Relaxed structures from a DFT study of the perfect screw dislocation in BP (F-43m)

They can include metastable forms and reference structures, such as a clean host or a free molecule. Learned potentials proposed many of the starting structures, and made any amorphous part.

A clean dipole's atoms and cell (144 B and 144 P atoms), relaxed in r2SCAN:
288
Lattice="17.0823 -15.7657 1.6041 16.5702 15.7657 -1.6036 0 0 6.4152" pbc="T T T"
P 22.317 7.569 -0.681
B 11.121 5.518 -0.476
P 11.123 7.482 -0.479
P 14.866 4.915 -0.373
B 16.719 5.596 -0.389
P 16.709 7.563 -0.388
B 12.976 8.162 -0.395
B 18.565 8.244 -0.439
P 18.546 10.216 -0.359
B 20.397 10.908 -0.422
B 14.888 2.949 -0.299
P 12.967 10.128 -0.33
B 14.81 10.815 -0.283
P 14.769 12.784 -0.142
B 16.59 13.474 -0.093
B 27.146 0.245 -0.025
P 30.866 -0.357 0.053
P 2.781 -0.295 0.135
B 32.687 0.332 0.103
P 16.549 15.445 0.063
B 24.038 0.441 0.249
B 4.654 0.337 0.281
B 28.911 2.9 0.326
B 22.271 -2.16 0.394
P 27.052 2.215 0.401
P 4.585 2.318 0.43
P 7.659 -5.716 0.597
B 6.448 2.932 0.6
B 25.135 5.547 0.644
P 25.147 7.501 0.634
P 6.442 4.919 0.667
B 24.446 -7.581 0.914
P 23.243 4.994 0.898
B 8.312 5.532 0.932
P 8.318 7.492 0.94
P 24.449 -5.604 0.984
B 23.221 3.078 0.967
B 21.379 8.239 0.993
P 21.385 10.218 1.041
B 26.312 -4.985 1.148
P 21.355 2.407 1.139
B 19.516 5.616 1.122
P 19.511 7.587 1.124
B 10.183 8.138 1.092
P 10.224 2.234 1.16
B 12.082 2.911 1.243
P 12.066 4.878 1.166
P 17.659 4.947 1.208
B 13.922 5.555 1.216
P 13.913 7.521 1.214
B 15.764 8.202 1.229
P 26.272 -3.016 1.292
B 21.271 0.482 1.291
P 15.83 2.298 1.327
B 17.676 2.979 1.276
P 15.743 10.167 1.301
B 12.03 10.78 1.273
B 17.583 10.857 1.295
B 28.123 -2.36 1.433
P 8.596 -0.466 1.429
P 19.503 -0.273 1.441
P 14.046 -0.358 1.541
B 10.372 0.273 1.507
B 15.879 0.33 1.483
P 17.481 12.821 1.495
P 6.823 -3.075 1.597
P 3.756 -2.889 1.61
B 19.521 -2.258 1.609
P 28.056 -0.397 1.593
P 17.737 -2.946 1.682
B 14.098 -2.328 1.695
B 29.905 0.294 1.668
B 1.802 0.366 1.736
P 12.267 -3.017 1.771
B 8.62 -2.393 1.796
P 16.077 -13.465 1.853
B 17.921 -12.779 1.903
B 16.02 -7.566 1.948
P 15.999 -5.6 1.876
B 12.287 -4.985 1.904
B 17.84 -4.912 1.882
P 29.858 2.26 1.882
P 12.321 -10.894 2.01
P 17.91 -10.813 1.969
B 14.178 -10.215 1.96
P 14.168 -8.247 1.963
P 10.441 -5.666 2.028
P 5.493 -0.211 2.022
B 3.624 3.011 2.002
B 19.763 -10.131 2.055
P 19.763 -8.168 2.053
B 10.441 -7.623 2.085
P 21.639 -5.54 2.136
B 26.081 2.901 2.121
B 21.631 -7.511 2.185
B 6.699 -4.967 2.188
B 24.088 0.458 2.184
P 26.089 4.867 2.176
B 22.269 -2.104 2.33
P 7.362 2.362 2.31
B 24.189 8.186 2.267
B 5.444 -2.105 2.451
P 24.188 2.36 2.47
P 22.317 7.579 2.546
B 23.525 -4.964 2.592
B 7.263 0.459 2.596
P 9.26 4.879 2.606
B 22.313 5.615 2.56
B 9.253 2.908 2.66
P 20.448 4.974 2.714
B 11.123 5.531 2.734
P 11.119 7.498 2.73
P 27.266 -5.668 2.753
P 22.319 -0.211 2.758
B 20.451 3.013 2.779
P 14.863 4.911 2.833
B 16.716 5.592 2.816
P 16.707 7.559 2.816
B 12.974 8.168 2.813
B 18.562 8.238 2.763
P 18.546 10.205 2.84
B 20.397 10.891 2.76
P 13.033 2.258 2.899
P 18.606 2.334 2.892
B 14.882 2.943 2.905
P 12.96 10.135 2.879
B 14.804 10.818 2.929
P 29.092 -3.018 3.01
B 25.446 -2.392 2.984
B 18.628 0.366 3.044
B 30.924 -2.329 3.086
P 16.805 -0.32 3.113
B 13.079 0.293 3.113
P 14.757 12.786 3.084
B 16.588 13.474 3.141
P 23.649 -3.073 3.184
P 20.581 -2.888 3.172
B 2.695 -2.256 3.172
P 11.231 -0.398 3.188
P 30.872 -0.359 3.239
P 15.025 -2.981 3.318
B 11.297 -2.361 3.348
B 16.846 -2.292 3.27
P 2.677 -0.273 3.34
B 27.199 0.273 3.276
B 32.705 0.329 3.297
P 16.537 15.445 3.297
P 25.422 -0.466 3.352
P 18.861 -13.433 3.492
B 15.138 -12.821 3.48
P 13.224 -5.636 3.507
P 18.802 -5.55 3.539
B 15.066 -4.95 3.459
P 9.446 -3.016 3.489
B 4.445 0.482 3.49
B 28.909 2.912 3.54
P 15.119 -10.853 3.552
B 16.973 -10.172 3.569
P 16.964 -8.203 3.567
B 13.234 -7.602 3.572
B 18.82 -7.522 3.62
B 9.486 -4.985 3.634
B 20.653 -4.857 3.601
P 27.051 2.234 3.623
P 4.529 2.407 3.642
P 20.702 -10.796 3.67
B 11.382 -10.243 3.65
P 11.381 -8.281 3.655
B 22.567 -10.158 3.826
P 22.575 -8.199 3.84
P 7.623 -5.603 3.799
B 6.396 3.077 3.816
B 25.137 5.534 3.836
P 25.143 7.498 3.821
P 6.417 4.993 3.885
B 24.465 -7.642 4.112
P 23.268 4.919 4.111
P 24.485 -5.715 4.182
B 23.274 2.932 4.179
B 8.307 5.549 4.151
P 8.319 7.507 4.167
B 21.364 8.251 4.204
B 19.505 5.632 4.33
P 19.502 7.594 4.334
B 10.184 8.143 4.319
P 21.364 10.219 4.261
B 26.352 -5.053 4.35
B 5.445 -2.16 4.386
P 10.226 2.214 4.378
P 21.412 2.318 4.35
P 12.066 4.873 4.373
P 17.653 4.952 4.416
B 13.923 5.553 4.423
P 13.914 7.521 4.42
B 15.768 8.203 4.436
P 26.419 -3.117 4.498
B 21.48 0.338 4.5
B 7.212 0.44 4.532
P 15.821 2.3 4.532
B 12.085 2.9 4.453
B 17.664 2.986 4.483
P 15.751 10.171 4.506
B 12.028 10.781 4.493
B 17.599 10.857 4.499
B 28.203 -2.374 4.643
P 19.607 -0.295 4.646
P 3.698 -2.912 4.681
P 14.04 -0.358 4.729
B 15.861 0.331 4.678
P 17.561 12.823 4.709
B 19.679 -2.255 4.812
P 28.177 -0.392 4.806
B 10.321 0.245 4.805
P 17.817 -2.942 4.883
B 14.082 -2.329 4.884
B 29.972 0.297 4.88
P 12.261 -3.019 4.954
P 5.457 -0.263 4.957
B 1.798 0.366 4.978
P 16.085 -13.469 5.057
B 17.931 -12.788 5.109
P 16.007 -5.593 5.086
B 12.283 -4.987 5.1
B 17.855 -4.907 5.093
P 29.871 2.262 5.086
P 12.323 -10.887 5.221
P 17.914 -10.821 5.176
B 14.179 -10.21 5.17
P 14.171 -8.243 5.172
B 16.024 -7.561 5.157
P 10.438 -5.666 5.211
B 8.578 -2.453 5.184
B 3.624 3.015 5.243
B 19.77 -10.152 5.261
P 19.762 -8.183 5.259
B 10.439 -7.628 5.274
P 21.622 -5.555 5.331
B 21.625 -7.53 5.387
P 8.592 -0.528 5.387
P 7.36 2.296 5.383
B 26.062 2.901 5.353
P 26.076 4.874 5.389
B 6.692 -5.024 5.487
B 24.209 8.123 5.478
P 6.768 -3.099 5.554
P 23.594 -3.102 5.642
B 23.518 -5.027 5.71
B 22.309 5.615 5.742
P 25.418 -0.529 5.808
P 24.186 2.298 5.813
B 9.237 2.895 5.844
P 9.253 4.863 5.806
P 20.446 4.97 5.896
P 27.265 -5.664 5.986
B 25.404 -2.454 6.012
B 20.449 3.013 5.953
P 13.045 2.263 6.11
P 18.603 2.333 6.082
P 29.088 -3.018 6.242
P 22.283 -0.263 6.239
B 18.624 0.365 6.218
B 30.908 -2.329 6.312
P 16.793 -0.321 6.296
B 13.146 0.298 6.316
B 2.853 -2.257 6.385
P 11.351 -0.391 6.391
P 15.013 -2.98 6.509
P 20.525 -2.913 6.514
B 16.843 -2.292 6.452
B 11.377 -2.373 6.553
P 18.86 -13.432 6.718
B 15.144 -12.818 6.684
P 13.215 -5.632 6.713
P 18.802 -5.561 6.749
B 15.06 -4.949 6.664
P 9.593 -3.117 6.698
P 15.122 -10.853 6.757
B 16.974 -10.172 6.774
P 16.964 -8.206 6.774
B 13.229 -7.599 6.779
B 18.819 -7.528 6.826
B 9.526 -5.053 6.846
B 20.654 -4.876 6.831
P 20.703 -10.792 6.904
B 11.375 -10.24 6.86
P 11.372 -8.271 6.863
B 22.567 -10.144 7.057
P 22.572 -8.185 7.064
